Relaxed structures from a DFT study of the reaction Mo((CH3)3CN)2(N(CH3)2)2* → Mo(CH3C(CH2)(CH3)N)((CH3)3CN)(N(CH3)2)2* + H* on Mo(110) precovered with 11.4 Si per nm²

They can include metastable forms and reference structures, such as a clean host or a free molecule. Learned potentials proposed many of the starting structures, and made any amorphous part.

A slab (Mo100Si20), relaxed in rev-vdW-DF2 with the first 50 atoms held:
120
Lattice="13.6343 0 0 -4.5448 12.8545 0 0 0 27.5" pbc="T T F"
Mo 0 0 6
Mo 2.727 0 6
Mo 5.454 0 6
Mo 8.181 0 6
Mo 10.907 0 6
Mo -0.909 2.571 6
Mo 1.818 2.571 6
Mo 4.545 2.571 6
Mo 7.272 2.571 6
Mo 9.998 2.571 6
Mo -1.818 5.142 6
Mo 0.909 5.142 6
Mo 3.636 5.142 6
Mo 6.363 5.142 6
Mo 9.089 5.142 6
Mo -2.727 7.713 6
Mo 0 7.713 6
Mo 2.727 7.713 6
Mo 5.454 7.713 6
Mo 8.181 7.713 6
Mo -3.636 10.284 6
Mo -0.909 10.284 6
Mo 1.818 10.284 6
Mo 4.545 10.284 6
Mo 7.272 10.284 6
Mo 0.909 1.286 8.226
Mo 3.636 1.286 8.226
Mo 6.363 1.286 8.226
Mo 9.089 1.286 8.226
Mo 11.816 1.286 8.226
Mo 0 3.856 8.226
Mo 2.727 3.856 8.226
Mo 5.454 3.856 8.226
Mo 8.181 3.856 8.226
Mo 10.907 3.856 8.226
Mo -0.909 6.427 8.226
Mo 1.818 6.427 8.226
Mo 4.545 6.427 8.226
Mo 7.272 6.427 8.226
Mo 9.999 6.427 8.226
Mo -1.818 8.998 8.226
Mo 0.909 8.998 8.226
Mo 3.636 8.998 8.226
Mo 6.363 8.998 8.226
Mo 9.089 8.998 8.226
Mo -2.727 11.569 8.226
Mo 0 11.569 8.226
Mo 2.727 11.569 8.226
Mo 5.454 11.569 8.226
Mo 8.181 11.569 8.226
Mo 7.275 2.549 10.446
Mo 9.995 2.546 10.447
Mo -1.817 5.143 10.427
Mo 0.916 5.139 10.441
Mo 3.643 5.149 10.437
Mo 6.365 5.136 10.417
Mo 9.092 5.145 10.438
Mo -0.002 7.719 10.418
Mo 2.719 7.705 10.437
Mo 5.446 7.715 10.441
Mo 8.18 7.712 10.427
Mo 10.905 7.709 10.438
Mo -3.633 10.309 10.447
Mo -0.912 10.306 10.446
Mo 2.725 0.005 10.456
Mo 5.454 0 10.453
Mo 10.912 0.003 10.465
Mo 4.543 2.55 10.452
Mo -0.904 2.558 10.464
Mo 1.817 2.55 10.451
Mo 1.82 10.305 10.452
Mo 4.546 10.304 10.451
Mo 7.266 10.297 10.464
Mo 3.638 12.849 10.456
Mo 9.085 12.851 10.466
Mo 6.338 1.26 12.65
Mo 0.031 3.884 12.636
Mo 2.776 3.881 12.624
Mo 5.502 3.872 12.61
Mo 8.22 3.878 12.631
Mo 10.929 3.865 12.604
Mo -0.901 6.429 12.626
Mo 7.264 6.425 12.625
Mo -1.857 8.977 12.631
Mo 0.861 8.982 12.611
Mo 3.587 8.974 12.624
Mo 6.331 8.97 12.638
Mo 9.068 8.99 12.604
Mo 0.025 11.594 12.65
Mo 0.881 1.278 12.67
Mo 3.607 1.277 12.681
Mo 9.055 1.261 12.663
Mo 11.788 1.266 12.686
Mo 1.811 6.42 12.677
Mo 4.552 6.433 12.677
Mo 9.998 6.428 12.698
Mo -2.692 11.593 12.664
Mo 2.755 11.577 12.681
Mo 5.482 11.576 12.67
Mo 8.209 11.588 12.686
Si 7.388 2.424 14.64
Si 1.889 2.494 14.65
Si -1.022 10.428 14.639
Si 4.774 2.346 14.66
Si 10.127 2.393 14.657
Si -0.767 2.475 14.664
Si -1.341 4.968 14.682
Si 7.704 7.884 14.682
Si 4.473 10.364 14.65
Si 7.132 10.378 14.664
Si 1.591 10.508 14.661
Si 9.868 10.462 14.657
Si 4.464 4.797 14.813
Si 7.089 4.936 14.791
Si -0.721 7.92 14.791
Si 1.907 8.056 14.812
Si 9.818 4.804 14.853
Si 1.98 4.921 14.886
Si 4.392 7.936 14.886
Si 10.181 8.051 14.852
